Relaxed structures from a DFT study of a free-standing (101) film of 3 cation layers cut from tetragonal (P42/nmc) Hf0.5Zr0.5O2; indexed on a 3.6 × 3.6 × 5.2 Å cell, Hf and Zr in alternate planes, with 4 H2O taken up on each face per 45 Å² cell

They can include metastable forms, forms that only their symmetry keeps from distorting, and reference structures, such as a clean host or a free molecule. Many lattices were held, and may come from another functional. Learned potentials proposed many of the starting structures, and made any amorphous part.

A film (16 H, 6 Hf, 32 O and 6 Zr atoms), relaxed in r2SCAN+rVV10:
60
Lattice="7.1594 0 0 3.5797 6.2971 0 0 0 25.7" pbc="T T F"
H 1.799 1.175 7.012
H 5.378 1.175 7.012
H 2.835 3.224 7.515
H 4.346 3.223 7.516
H 6.414 3.224 7.515
H 7.926 3.222 7.516
O 3.591 3.851 7.617
O 7.171 3.85 7.617
O 1.801 1.851 7.693
O 5.38 1.851 7.693
H 3.59 6.129 7.913
H 7.169 6.129 7.914
O 3.591 6.288 8.862
O 7.171 6.288 8.862
O 5.381 3.606 9.571
O 8.961 3.606 9.571
Zr 1.801 1.418 9.775
Zr 5.381 1.418 9.775
Hf 3.592 4.44 9.961
Hf 7.171 4.44 9.961
O 3.591 2.101 10.469
O 7.171 2.102 10.469
O 5.379 5.866 10.744
O 8.959 5.866 10.744
O 3.59 4.325 11.971
O 7.17 4.325 11.971
O 1.8 1.688 12.31
O 5.38 1.688 12.31
Zr 5.38 5.709 12.803
Zr 8.96 5.709 12.803
Hf 3.59 2.465 12.921
Hf 7.17 2.466 12.921
O 3.59 0.225 13.393
O 7.169 0.225 13.393
O 5.38 3.831 13.754
O 8.96 3.831 13.754
O 3.59 2.296 14.978
O 7.17 2.296 14.978
O 5.379 6.101 15.251
O 8.959 6.101 15.251
Zr 5.379 3.732 15.763
Zr 8.959 3.732 15.763
Hf 3.589 0.466 15.955
Hf 7.169 0.466 15.955
O 3.589 4.592 16.15
O 7.169 4.592 16.15
O 1.8 1.856 16.872
O 5.38 1.856 16.872
H 1.801 2.011 17.821
H 5.38 2.011 17.821
O 3.589 0.039 18.013
O 7.169 0.039 18.013
O 5.379 4.326 18.143
O 8.959 4.326 18.143
H 4.624 4.956 18.227
H 6.133 4.957 18.228
H 8.204 4.956 18.227
H 9.713 4.957 18.228
H 3.59 0.721 18.688
H 7.17 0.721 18.688

A film (16 H, 6 Hf, 32 O and 6 Zr atoms), relaxed in r2SCAN+rVV10:
60
Lattice="7.1594 0 0 3.5797 6.2971 0 0 0 25.7" pbc="T T F"
H 1.805 1.176 6.98
H 5.382 1.175 6.991
H 6.397 3.186 7.5
H 7.913 3.205 7.492
H 2.827 3.252 7.48
H 4.334 3.257 7.482
O 7.149 3.821 7.601
O 3.578 3.882 7.58
O 1.814 1.852 7.661
O 5.348 1.851 7.671
H 3.592 6.102 7.879
H 7.181 6.147 7.898
O 3.59 6.296 8.821
O 7.173 6.278 8.851
O 8.963 3.613 9.542
O 5.342 3.607 9.551
Zr 1.785 1.422 9.739
Zr 5.357 1.42 9.754
Hf 7.148 4.409 9.923
Hf 3.57 4.473 9.953
O 7.154 2.13 10.382
O 3.568 2.077 10.489
O 5.351 5.869 10.717
O 9.008 5.878 10.731
O 7.195 4.321 11.928
O 3.602 4.334 11.973
O 1.73 1.691 12.293
O 5.399 1.712 12.304
Zr 5.337 5.725 12.771
Zr 8.924 5.699 12.789
Hf 3.556 2.438 12.883
Hf 7.149 2.52 12.946
O 3.553 0.247 13.24
O 7.135 0.213 13.482
O 8.952 3.824 13.755
O 5.46 3.881 13.758
O 3.687 2.276 14.91
O 7.213 2.333 15.02
O 8.846 6.086 15.194
O 5.371 6.137 15.277
Hf 7.065 0.434 15.79
Zr 8.883 3.74 15.791
Zr 5.327 3.754 15.759
Hf 3.539 0.513 16.045
O 3.534 4.609 16.1
O 7.122 4.603 16.228
O 5.36 1.852 16.847
O 2.183 2.002 16.93
H 1.612 1.672 17.645
H 5.344 2.023 17.793
O 0.294 0.364 17.867
O 3.656 0.059 18.097
O 5.254 4.393 18.132
H 4.652 5.184 18.136
O 8.897 4.364 18.157
H 6.114 4.837 18.282
H 8.332 5.178 18.28
H 2.642 4.612 18.376
H 6.81 0.668 18.508
H 3.492 0.772 18.72

A film (16 H, 6 Hf, 32 O and 6 Zr atoms), relaxed in r2SCAN+rVV10:
60
Lattice="7.1594 0 0 3.5797 6.2971 0 0 0 26.6" pbc="T T F"
H 6.889 5.21 7.023
O 7.167 6.139 7.029
H 2.789 0.395 7.199
H 5.063 0.899 7.806
H 7.816 3.016 8.017
H 2.549 2.394 8.086
O 1.986 1.618 8.198
H 6.314 2.771 8.175
O 6.991 3.514 8.192
O 5.607 1.307 8.494
H 6.961 0.045 8.711
H 7.309 6.136 8.691
O 4.027 5.917 9.308
O 7.219 6.151 9.683
O 9.04 3.669 9.946
Zr 1.766 1.214 10.234
O 5.231 3.477 10.153
Hf 7.125 4.159 10.465
Zr 5.209 1.37 10.55
O 7.174 2.012 10.733
Hf 3.561 4.442 10.74
O 3.392 2.045 11.244
O 5.307 5.756 11.463
O 9.295 5.894 11.48
O 7.429 4.106 12.446
O 5.381 1.892 12.836
O 3.615 4.261 12.809
O 1.595 1.586 13.084
Hf 3.456 2.296 13.522
Zr 8.878 5.511 13.456
Zr 5.203 5.756 13.501
O 3.559 0.16 13.663
Hf 7.073 2.519 13.728
O 6.953 0.236 14.225
O 8.916 3.695 14.506
O 5.712 4.017 14.547
O 3.938 2.105 15.512
O 7.166 2.335 15.85
O 1.777 0.146 15.862
O 8.686 5.931 15.91
Hf 6.976 0.356 16.422
Zr 5.259 3.545 16.477
Zr 8.711 3.827 16.52
O 3.53 4.56 16.579
Hf 3.463 0.488 16.844
O 6.931 4.613 17.073
O 5.334 1.631 17.581
O 2.284 2.19 17.72
O 0.292 0.187 18.462
H 5.575 1.634 18.513
H 2.584 2.586 18.547
H 4.533 5.011 18.73
H 0.991 0.77 18.781
O 5.016 4.134 18.807
O 8.992 4.675 18.771
O 3.436 0.044 18.917
H 9.767 5.247 18.927
H 5.904 4.456 19.034
H 8.204 5.271 18.97
H 3.51 0.737 19.577
